Relaxed structures from a DFT study of Ga on Ta's site at the stacking fault on (0001) in TaSi2 (P6222)

They can include metastable forms and reference structures, such as a clean host or a free molecule. Learned potentials proposed many of the starting structures, and made any amorphous part.

A guest at one site (GaSi96Ta47), relaxed in r2SCAN:
144
Lattice="9.5525 0 0 -4.7762 8.2727 0 -1.1941 2.0682 26.3505" pbc="T T T"
Si 1.14 0.662 1.039
Si 5.915 0.661 1.039
Ta -1.189 2.075 1.039
Ta 3.587 2.075 1.038
Si 1.259 3.488 1.038
Si 6.035 3.488 1.039
Si -1.249 4.798 1.038
Si 3.527 4.799 1.039
Ta -3.577 6.212 1.038
Ta 1.2 6.212 1.039
Si -1.13 7.625 1.039
Si 3.647 7.624 1.039
Si 0.006 1.316 3.223
Si 4.78 1.316 3.222
Si 2.394 2.832 3.222
Si 7.17 2.833 3.222
Ta 0.005 4.142 3.221
Ta 4.782 4.143 3.222
Si -2.383 5.453 3.222
Si 2.393 5.452 3.222
Si 0.006 6.969 3.222
Si 4.782 6.968 3.222
Ta -2.383 8.278 3.223
Ta 2.394 8.28 3.222
Si 3.647 0.66 5.408
Si 8.423 0.661 5.408
Ta 1.199 2.076 5.403
Ta 5.976 2.074 5.402
Si -1.245 3.487 5.408
Si 3.527 3.488 5.405
Si 1.259 4.795 5.405
Si 6.034 4.799 5.407
Ta -1.188 6.21 5.403
Ta 3.587 6.211 5.402
Si -3.636 7.626 5.409
Si 1.14 7.625 5.406
Si 1.141 0.667 7.594
Si 5.914 0.665 7.589
Ta -1.189 2.071 7.594
Ta 3.588 2.075 7.59
Si 1.262 3.481 7.594
Si 6.04 3.487 7.584
Si -1.248 4.799 7.589
Si 3.527 4.8 7.585
Ta -3.573 6.212 7.592
Ta 1.197 6.212 7.588
Si -1.129 7.619 7.591
Si 3.647 7.62 7.592
Si 0.013 1.295 9.786
Si 4.779 1.301 9.768
Si 2.392 2.849 9.781
Si 7.165 2.845 9.771
Ta 0.005 4.149 9.784
Ta 4.789 4.132 9.765
Si -2.38 5.432 9.772
Si 2.401 5.435 9.756
Si 0.006 6.984 9.77
Si 4.778 6.998 9.776
Ta -2.379 8.273 9.788
Ta 2.388 8.283 9.784
Ta 5.956 2.085 11.927
Ta -1.172 6.19 11.928
Ta 3.608 6.208 11.912
Ta 1.184 2.081 11.956
Si -1.213 3.361 11.958
Si 3.548 3.452 11.976
Si 1.268 4.891 11.959
Si 5.982 4.927 11.961
Si -3.573 7.474 11.978
Si 1.197 7.465 11.98
Si -1.187 9.099 11.976
Si 3.578 9.056 11.979
Si 2.356 1.141 14.222
Si 7.115 1.311 14.222
Si -0.229 2.604 14.224
Si 4.79 2.765 14.222
Ga 2.047 3.696 14.217
Ta 7.143 4.121 14.207
Si -0.027 5.534 14.221
Si 4.764 5.506 14.218
Si -2.406 6.849 14.221
Si 2.426 6.903 14.223
Ta 4.768 8.249 14.204
Ta -0.007 8.258 14.204
Ta 1.19 2.083 16.468
Ta 5.959 2.086 16.497
Si -1.229 3.393 16.476
Si 3.543 3.471 16.458
Si 1.269 4.879 16.475
Si 5.996 4.903 16.471
Ta -1.175 6.197 16.497
Ta 3.598 6.208 16.516
Si -3.589 7.499 16.453
Si 1.177 7.511 16.456
Si 3.59 9.038 16.451
Si -1.172 9.058 16.458
Si 2.456 2.736 18.647
Ta -2.379 8.278 18.649
Si -4.832 9.696 18.641
Si 7.227 2.725 18.654
Ta 0 4.143 18.655
Ta 4.79 4.142 18.67
Si -2.44 5.556 18.653
Si 2.334 5.554 18.671
Si 0.075 6.862 18.652
Si 4.848 6.867 18.656
Ta 2.388 8.28 18.65
Si -0.068 9.701 18.654
Si -0.054 2.726 20.833
Si 4.719 2.725 20.841
Ta -2.384 4.143 20.839
Ta 2.393 4.142 20.848
Si 0.065 5.559 20.837
Si 4.84 5.56 20.84
Si -2.438 6.864 20.835
Si 2.336 6.864 20.837
Ta -4.771 8.282 20.833
Ta 0.003 8.279 20.834
Si -2.328 9.697 20.831
Si 2.449 9.695 20.836
Ta 1.198 2.075 23.023
Ta 5.975 2.075 23.025
Si -1.187 3.385 23.02
Si 3.587 3.384 23.024
Si 1.197 4.903 23.023
Si 5.975 4.901 23.021
Ta -1.189 6.212 23.025
Ta 3.587 6.212 23.025
Si -3.577 7.522 23.019
Si 1.199 7.523 23.022
Si -1.191 9.038 23.02
Si 3.586 9.037 23.02
Si 2.451 2.731 25.205
Si 7.228 2.731 25.207
Ta 0.003 4.144 25.207
Ta 4.781 4.144 25.207
Si -2.442 5.556 25.207
Si 2.333 5.556 25.206
Si 0.065 6.868 25.206
Si 4.84 6.868 25.206
Ta -2.384 8.28 25.206
Ta 2.393 8.28 25.206
Si -4.831 9.693 25.205
Si -0.055 9.692 25.206

A guest at one site (GaSi96Ta47), relaxed in r2SCAN:
144
Lattice="9.5525 0 0 -4.7762 8.2727 0 -1.1941 2.0682 26.3505" pbc="T T T"
Si 1.133 0.66 1.035
Si 5.907 0.661 1.035
Ta -1.198 2.074 1.035
Ta 3.579 2.073 1.034
Si 1.249 3.485 1.035
Si 6.026 3.487 1.034
Si -1.257 4.796 1.036
Si 3.519 4.797 1.034
Ta -3.585 6.21 1.035
Ta 1.191 6.21 1.035
Si -1.139 7.623 1.036
Si 3.639 7.621 1.035
Si -0.005 1.315 3.217
Si 4.771 1.316 3.221
Si 2.386 2.833 3.218
Si 7.16 2.834 3.22
Ta -0.005 4.143 3.222
Ta 4.772 4.144 3.219
Si -2.394 5.455 3.222
Si 2.383 5.454 3.222
Si -0.004 6.969 3.222
Si 4.774 6.968 3.222
Ta -2.392 8.28 3.223
Ta 2.384 8.277 3.219
Si 3.633 0.666 5.411
Si 8.414 0.665 5.401
Ta 1.186 2.078 5.392
Ta 5.964 2.078 5.401
Si -1.26 3.492 5.407
Si 3.513 3.488 5.403
Si 1.244 4.8 5.407
Si 6.019 4.803 5.406
Ta -1.201 6.216 5.409
Ta 3.576 6.214 5.407
Si -3.646 7.631 5.409
Si 1.13 7.626 5.405
Si 1.128 0.675 7.593
Si 5.909 0.662 7.583
Ta 3.577 2.086 7.595
Ta 8.34 2.073 7.585
Si 1.243 3.485 7.584
Si 6.008 3.494 7.582
Si -1.267 4.801 7.593
Si 3.507 4.798 7.59
Ta -3.591 6.219 7.596
Ta 1.185 6.213 7.596
Si -1.15 7.633 7.604
Si 3.642 7.634 7.591
Si 4.782 1.291 9.757
Si 0.033 1.404 9.792
Si 2.318 2.776 9.799
Si 7.14 2.869 9.754
Ta 4.749 4.131 9.787
Ta -0.025 4.152 9.771
Si -2.406 5.432 9.774
Si 2.379 5.428 9.772
Si -0.003 6.993 9.777
Si 4.773 7.007 9.777
Ta -2.391 8.294 9.813
Ta 2.397 8.293 9.785
Ta 5.972 2.065 11.924
Ta -1.195 6.197 11.941
Ta 3.58 6.199 11.92
Si -1.256 3.379 11.952
Si 3.612 3.366 11.985
Si 5.984 4.888 11.978
Si 1.198 4.982 11.971
Si -3.591 7.371 11.985
Si 1.187 7.485 11.98
Si -1.079 8.992 11.972
Si 3.533 9.031 11.994
Ga 1.24 1.902 12.184
Si 7.16 1.348 14.244
Si 4.795 2.772 14.244
Ta -2.37 4.126 14.204
Ta 2.404 4.125 14.185
Si 0.013 5.488 14.222
Si 4.788 5.482 14.218
Si -2.385 6.901 14.233
Si 2.388 6.904 14.221
Ta 0.005 8.262 14.221
Ta 4.774 8.264 14.189
Si 2.474 1.327 14.318
Si -0.042 2.787 14.286
Si 3.565 3.377 16.443
Si 1.225 4.886 16.443
Si 6.003 4.892 16.448
Si -3.598 7.506 16.446
Si 3.615 9.02 16.442
Ta 1.202 2.062 16.475
Ta 5.98 2.063 16.509
Si -1.216 3.375 16.463
Ta -1.185 6.196 16.492
Ta 3.591 6.195 16.48
Si 1.18 7.498 16.452
Si -1.144 9.016 16.478
Si 2.459 2.721 18.641
Ta 0.007 4.136 18.643
Ta 4.784 4.13 18.641
Si -2.451 5.546 18.644
Si 2.327 5.544 18.64
Si 0.075 6.854 18.646
Si 4.848 6.856 18.641
Ta -2.385 8.266 18.644
Ta 2.391 8.272 18.641
Si -4.837 9.682 18.641
Si 7.242 2.717 18.654
Si -0.062 9.688 18.657
Si -0.051 2.719 20.827
Si 4.723 2.723 20.831
Ta -2.385 4.135 20.831
Ta 2.392 4.135 20.829
Si 0.059 5.548 20.828
Si 4.836 5.551 20.826
Si -2.442 6.855 20.828
Si 2.335 6.854 20.825
Ta -4.774 8.27 20.829
Ta 0.003 8.27 20.831
Si -2.33 9.687 20.827
Si 2.447 9.683 20.83
Ta 1.196 2.068 23.017
Ta 5.972 2.069 23.018
Si -1.19 3.379 23.014
Si 3.582 3.379 23.016
Si 1.195 4.894 23.015
Si 5.972 4.895 23.015
Ta -1.192 6.206 23.017
Ta 3.584 6.204 23.017
Si -3.58 7.516 23.015
Si 1.197 7.514 23.015
Si -1.193 9.031 23.015
Si 3.586 9.031 23.015
Si 2.446 2.727 25.201
Si 7.224 2.728 25.201
Ta -0.001 4.14 25.201
Ta 4.776 4.14 25.2
Si -2.447 5.553 25.2
Si 2.328 5.553 25.2
Si 0.058 6.863 25.201
Si 4.835 6.865 25.2
Ta -2.389 8.277 25.201
Ta 2.387 8.277 25.2
Si -4.835 9.69 25.201
Si -0.06 9.688 25.201

A guest at one site (GaSi96Ta47), relaxed in r2SCAN:
144
Lattice="9.5525 0 0 -4.7762 8.2727 0 -1.1941 2.0682 26.3505" pbc="T T T"
Si 1.131 0.652 1.033
Si 5.907 0.652 1.032
Ta 3.578 2.066 1.032
Ta 8.356 2.066 1.032
Si 1.249 3.478 1.033
Si 6.027 3.479 1.029
Si -1.258 4.79 1.034
Si 3.518 4.788 1.03
Ta 1.189 6.201 1.032
Ta 5.967 6.202 1.032
Si -1.138 7.615 1.033
Si 3.639 7.614 1.033
Si -0.007 1.302 3.217
Si 4.771 1.303 3.214
Si 2.384 2.818 3.214
Si 7.157 2.825 3.211
Ta -0.006 4.132 3.22
Ta 4.771 4.133 3.208
Si -2.396 5.446 3.217
Si 2.386 5.441 3.212
Si -0.004 6.962 3.217
Si 4.773 6.961 3.216
Ta -2.394 8.269 3.218
Ta 2.383 8.269 3.214
Si 3.632 0.655 5.4
Si 8.409 0.662 5.403
Ta 1.185 2.063 5.397
Ta 5.968 2.058 5.387
Si -1.271 3.474 5.399
Si 3.523 3.467 5.386
Si 1.253 4.791 5.397
Si 6.018 4.791 5.401
Ta -1.199 6.202 5.399
Ta 3.573 6.208 5.39
Si -3.644 7.608 5.406
Si 1.131 7.608 5.401
Si 1.123 0.662 7.597
Si 5.898 0.658 7.583
Ta 3.585 2.071 7.588
Ta 8.336 2.072 7.598
Si 1.239 3.462 7.58
Si 5.947 3.457 7.582
Si -1.26 4.801 7.579
Si 3.552 4.787 7.562
Ta 1.193 6.2 7.589
Ta 5.945 6.189 7.611
Si -1.138 7.611 7.597
Si 3.634 7.612 7.581
Si -0.004 1.327 9.784
Si 4.784 1.254 9.788
Si 2.374 2.837 9.759
Si 7.167 2.836 9.794
Ta -0.003 4.138 9.789
Ga 4.746 4.362 9.836
Si -2.333 5.462 9.759
Si 2.321 5.469 9.788
Si 0.001 6.992 9.785
Si 4.772 7.105 9.795
Ta -2.388 8.278 9.811
Ta 2.388 8.279 9.782
Ta 1.227 2.093 11.935
Ta -1.209 6.179 11.941
Ta 3.588 6.183 11.935
Ta 5.986 2.078 11.959
Si -1.194 3.341 12.01
Si 3.622 3.397 12.04
Si 1.206 4.924 12.01
Si -3.59 7.467 11.997
Si 1.19 7.482 11.988
Si -1.17 9.074 11.991
Si 3.603 9.063 11.989
Si 5.965 4.86 12.061
Si 7.177 1.349 14.222
Si 2.4 1.354 14.229
Si 0.008 2.77 14.235
Ta -2.369 4.133 14.244
Ta 2.391 4.132 14.236
Si 0.012 5.495 14.236
Si 4.782 5.481 14.248
Si -2.387 6.914 14.231
Si 2.397 6.913 14.221
Ta -4.765 8.27 14.213
Ta 0.003 8.267 14.213
Si 4.783 2.783 14.252
Si 1.178 7.506 16.447
Si 3.615 9.033 16.448
Ta 1.204 2.061 16.497
Ta 5.982 2.062 16.498
Si -1.206 3.365 16.456
Si 3.568 3.367 16.46
Si 1.222 4.899 16.454
Si 5.997 4.9 16.459
Ta -1.189 6.207 16.495
Ta 3.586 6.202 16.497
Si -3.6 7.505 16.451
Si -1.165 9.035 16.45
Si 2.461 2.723 18.649
Si 7.239 2.725 18.648
Ta 0.005 4.134 18.645
Ta 4.781 4.134 18.648
Si -2.45 5.545 18.648
Si 2.325 5.543 18.647
Si 0.075 6.861 18.646
Si 4.85 6.86 18.648
Ta -2.383 8.27 18.644
Ta 2.393 8.271 18.641
Si -4.84 9.679 18.647
Si -0.064 9.681 18.648
Si -0.053 2.718 20.829
Si 4.722 2.718 20.829
Ta -2.386 4.134 20.832
Ta 2.39 4.134 20.832
Si 0.059 5.55 20.828
Si 4.835 5.55 20.829
Si -2.443 6.854 20.828
Si 2.335 6.855 20.827
Ta -4.774 8.27 20.832
Ta 0.002 8.27 20.832
Si -2.329 9.686 20.829
Si 2.447 9.686 20.828
Ta 1.195 2.065 23.018
Ta 5.971 2.065 23.017
Si -1.193 3.375 23.015
Si 3.583 3.375 23.015
Si 1.195 4.891 23.014
Si 5.97 4.892 23.015
Ta -1.193 6.201 23.017
Ta 3.583 6.203 23.017
Si -3.581 7.511 23.015
Si 1.195 7.512 23.015
Si -1.194 9.028 23.015
Si 3.583 9.028 23.015
Si 2.447 2.722 25.199
Si 7.222 2.721 25.199
Ta -0.002 4.134 25.199
Ta 4.775 4.134 25.199
Si -2.449 5.547 25.199
Si 2.329 5.547 25.198
Si 0.059 6.858 25.199
Si 4.834 6.858 25.199
Ta -2.389 8.27 25.2
Ta 2.387 8.27 25.199
Si -4.836 9.683 25.199
Si -0.059 9.683 25.199

A guest at one site (GaSi96Ta47), relaxed in r2SCAN:
144
Lattice="9.5525 0 0 -4.7762 8.2727 0 -1.1941 2.0682 26.3505" pbc="T T T"
Si 5.99 0.615 1.013
Si 1.134 0.655 1.039
Ta -1.178 2.075 1.043
Ga 4.017 2.319 1.04
Si 1.277 3.449 1.018
Si 6.216 3.589 1.038
Si -1.185 4.831 1.039
Ta -3.569 6.216 1.035
Ta 1.196 6.206 1.039
Si 3.665 7.632 1.039
Si 3.527 4.878 1.063
Si -1.152 7.656 1.059
Si -0.002 1.293 3.24
Si 2.417 2.708 3.227
Si 7.185 2.807 3.248
Ta 0.027 4.106 3.222
Ta 4.793 4.107 3.215
Si -2.371 5.435 3.228
Si 2.393 5.435 3.244
Si -0.005 6.935 3.241
Si 4.773 6.953 3.229
Ta 2.376 8.267 3.23
Si 4.74 1.31 3.275
Ta -2.401 8.257 3.261
Si 3.625 0.636 5.448
Si 8.407 0.642 5.421
Ta 1.187 2.053 5.429
Ta 5.974 2.058 5.424
Si -1.24 3.473 5.42
Si 3.524 3.467 5.417
Si 1.256 4.764 5.421
Si 6.027 4.776 5.415
Ta -1.191 6.189 5.423
Ta 3.578 6.192 5.416
Si -3.646 7.602 5.426
Si 1.134 7.612 5.422
Si 1.127 0.645 7.61
Si 5.905 0.647 7.611
Ta 3.58 2.058 7.617
Ta 8.355 2.056 7.612
Si 1.255 3.464 7.612
Si 6.031 3.468 7.607
Si -1.258 4.779 7.607
Si 3.522 4.782 7.604
Ta 1.191 6.191 7.604
Ta 5.967 6.191 7.608
Si -1.138 7.599 7.613
Si 3.639 7.603 7.606
Si -0.004 1.276 9.789
Si 4.774 1.275 9.791
Si 2.383 2.84 9.792
Si 7.16 2.84 9.789
Ta -0.004 4.127 9.804
Ta 4.773 4.126 9.801
Si -2.391 5.413 9.788
Si 2.387 5.413 9.786
Si -0.002 6.973 9.79
Si 4.771 6.975 9.787
Ta -2.391 8.262 9.803
Ta 2.386 8.262 9.804
Ta 1.188 2.059 11.94
Ta 5.965 2.06 11.94
Ta -1.2 6.196 11.939
Ta 3.576 6.196 11.938
Si -1.21 3.335 11.991
Si 3.567 3.335 11.992
Si 1.202 4.923 11.991
Si 5.976 4.922 11.99
Si -3.599 7.471 11.991
Si 1.178 7.47 11.992
Si -1.188 9.059 11.992
Si 3.588 9.059 11.991
Si 2.386 1.348 14.224
Si 7.162 1.348 14.223
Si -0.009 2.78 14.223
Si 4.768 2.78 14.224
Ta 2.383 4.131 14.206
Ta 7.159 4.132 14.205
Si -0.001 5.484 14.222
Si 4.774 5.484 14.222
Si -2.398 6.916 14.222
Si 2.379 6.916 14.222
Ta -0.005 8.268 14.205
Ta 4.772 8.269 14.206
Si -1.224 3.369 16.441
Si 3.552 3.371 16.44
Si 1.213 4.903 16.439
Si 5.989 4.903 16.44
Si -3.612 7.507 16.44
Si 1.164 7.506 16.439
Si -1.175 9.041 16.44
Si 3.601 9.039 16.439
Ta 1.189 2.068 16.487
Ta 5.965 2.069 16.488
Ta -1.199 6.205 16.487
Ta 3.577 6.205 16.486
Si 2.449 2.73 18.633
Si 7.225 2.729 18.638
Ta -0.009 4.14 18.632
Ta 4.768 4.141 18.633
Si -2.465 5.551 18.637
Si 2.311 5.552 18.634
Si 0.06 6.869 18.636
Si 4.837 6.866 18.636
Ta -2.396 8.276 18.632
Ta 2.379 8.277 18.632
Si -4.853 9.686 18.636
Si -0.076 9.688 18.639
Si -0.07 2.724 20.815
Si 4.71 2.73 20.821
Ta 2.38 4.141 20.815
Ta 7.153 4.143 20.824
Si 0.044 5.557 20.814
Si 4.826 5.559 20.819
Si -2.458 6.864 20.818
Si 2.322 6.86 20.814
Ta -0.011 8.279 20.828
Ta 4.766 8.278 20.82
Si -2.341 9.698 20.813
Si 2.436 9.693 20.819
Ta 1.178 2.071 22.999
Ta 5.959 2.072 23.012
Si -1.21 3.383 23.003
Si 3.571 3.388 23.012
Si 1.172 4.892 22.982
Si 5.957 4.902 23.014
Ta -1.205 6.217 23.005
Ta 3.576 6.214 23.004
Si -3.582 7.532 23.009
Si 1.189 7.518 23.007
Si -1.215 9.049 23.007
Si 3.568 9.03 23.008
Si 7.214 2.726 25.2
Si 2.359 2.81 25.202
Ta -0.02 4.135 25.167
Ta 4.761 4.166 25.213
Si 2.312 5.519 25.155
Si -2.448 5.571 25.201
Si 0.033 6.87 25.188
Si 4.83 6.888 25.181
Ta -2.4 8.312 25.206
Ta 2.378 8.267 25.197
Si -4.851 9.694 25.189
Si -0.065 9.697 25.185

A guest at one site (GaSi96Ta47), relaxed in r2SCAN:
144
Lattice="9.5525 0 0 -4.7762 8.2727 0 -1.1941 2.0682 26.3505" pbc="T T T"
Si 1.134 0.634 1.04
Ta 8.341 2.04 1.027
Si 5.94 3.396 1.039
Si 1.242 3.481 1.041
Ta 1.183 6.212 1.044
Ta 5.957 6.167 1.035
Si 5.895 0.688 1.087
Ta 3.562 2.071 1.074
Si -1.259 4.781 1.056
Si 3.506 4.783 1.052
Si -1.162 7.61 1.053
Si 3.635 7.592 1.06
Si -0.015 1.304 3.227
Si 2.372 2.822 3.238
Si 7.152 2.817 3.228
Ta -0.013 4.133 3.232
Ta 4.76 4.134 3.245
Si -2.411 5.429 3.234
Si 2.372 5.448 3.234
Si 4.776 6.946 3.233
Si -0.005 6.96 3.235
Ta -2.4 8.262 3.239
Ta 2.381 8.264 3.24
Si 4.753 1.314 3.259
Si 8.408 0.649 5.42
Si 3.626 0.651 5.425
Ta 1.181 2.063 5.416
Ta 5.96 2.064 5.424
Si -1.264 3.473 5.418
Si 3.509 3.479 5.423
Si 1.242 4.788 5.419
Si 6.018 4.782 5.426
Ta -1.207 6.199 5.411
Ta 3.57 6.2 5.419
Si -3.656 7.612 5.421
Si 1.123 7.616 5.424
Si 1.124 0.655 7.604
Si 5.9 0.654 7.607
Ta 3.571 2.064 7.608
Ta 8.349 2.065 7.606
Si 1.243 3.474 7.603
Si 6.021 3.473 7.608
Si -1.262 4.79 7.602
Si 3.512 4.792 7.605
Ta 1.184 6.2 7.608
Ta 5.961 6.201 7.608
Si -1.145 7.608 7.605
Si 3.631 7.61 7.605
Si -0.008 1.286 9.786
Si 4.769 1.286 9.787
Si 2.379 2.85 9.787
Si 7.155 2.848 9.787
Ta -0.008 4.136 9.801
Ta 4.768 4.137 9.801
Si -2.395 5.421 9.786
Si 2.381 5.423 9.786
Si -0.009 6.986 9.788
Si 4.766 6.985 9.787
Ta -2.396 8.272 9.801
Ta 2.38 8.272 9.802
Ta 1.186 2.068 11.937
Ta 5.963 2.067 11.937
Ta -1.202 6.204 11.937
Ta 3.574 6.204 11.937
Si -1.213 3.342 11.989
Si 3.565 3.342 11.989
Si 1.199 4.93 11.989
Si 5.975 4.93 11.988
Si -3.6 7.479 11.989
Si 1.176 7.479 11.99
Si -1.189 9.066 11.989
Si 3.586 9.067 11.99
Si 2.389 1.358 14.221
Si 7.162 1.358 14.221
Si -0.006 2.789 14.22
Si 4.772 2.788 14.22
Ta -2.391 4.142 14.204
Ta 2.385 4.14 14.204
Si -0.001 5.494 14.22
Si 4.776 5.494 14.22
Si -2.394 6.925 14.22
Si 2.382 6.925 14.22
Ta -4.779 8.278 14.204
Ta -0.003 8.277 14.205
Si -1.219 3.38 16.439
Si 3.557 3.38 16.435
Si 1.217 4.914 16.437
Si 5.996 4.915 16.436
Si -3.606 7.519 16.438
Si 1.169 7.517 16.44
Si -1.168 9.049 16.441
Si 3.606 9.049 16.438
Ta 1.194 2.078 16.485
Ta 5.97 2.079 16.486
Ta -1.193 6.216 16.484
Ta 3.583 6.216 16.484
Si 2.46 2.74 18.629
Si 7.235 2.737 18.635
Ta -0.001 4.149 18.628
Ta 4.776 4.147 18.623
Si -2.459 5.559 18.63
Si 2.316 5.562 18.632
Si 0.068 6.874 18.635
Si 4.842 6.878 18.63
Ta -2.389 8.287 18.636
Ta 2.387 8.287 18.632
Si -4.846 9.699 18.634
Si -0.065 9.697 18.637
Si -0.042 2.729 20.818
Si 4.723 2.736 20.822
Ta -2.383 4.148 20.814
Ta 2.383 4.153 20.81
Si 0.049 5.566 20.817
Si 4.819 5.571 20.791
Si -2.444 6.865 20.817
Si 2.329 6.874 20.813
Ta -4.772 8.289 20.816
Ta -0.002 8.287 20.823
Si -2.326 9.716 20.818
Si 2.443 9.705 20.824
Ta 1.222 2.1 23.022
Ta 5.988 2.096 23.028
Si -1.173 3.398 22.993
Si 3.612 3.497 23.013
Si 1.193 4.913 23.001
Si 5.936 4.895 22.964
Ta -1.205 6.21 23.014
Ta 3.571 6.221 22.982
Si -3.587 7.543 23.001
Si 1.19 7.526 23.013
Si -1.187 9.042 22.998
Si 3.601 9.042 23.013
Si 7.409 2.617 25.202
Si 2.473 2.757 25.223
Ga 5.208 3.888 25.198
Ta 0.015 4.132 25.197
Si -2.369 5.59 25.227
Si 2.329 5.55 25.202
Si 0.084 6.848 25.203
Si 4.819 6.824 25.182
Ta -2.386 8.273 25.203
Ta 2.402 8.263 25.208
Si -4.768 9.647 25.203
Si -0.055 9.599 25.179
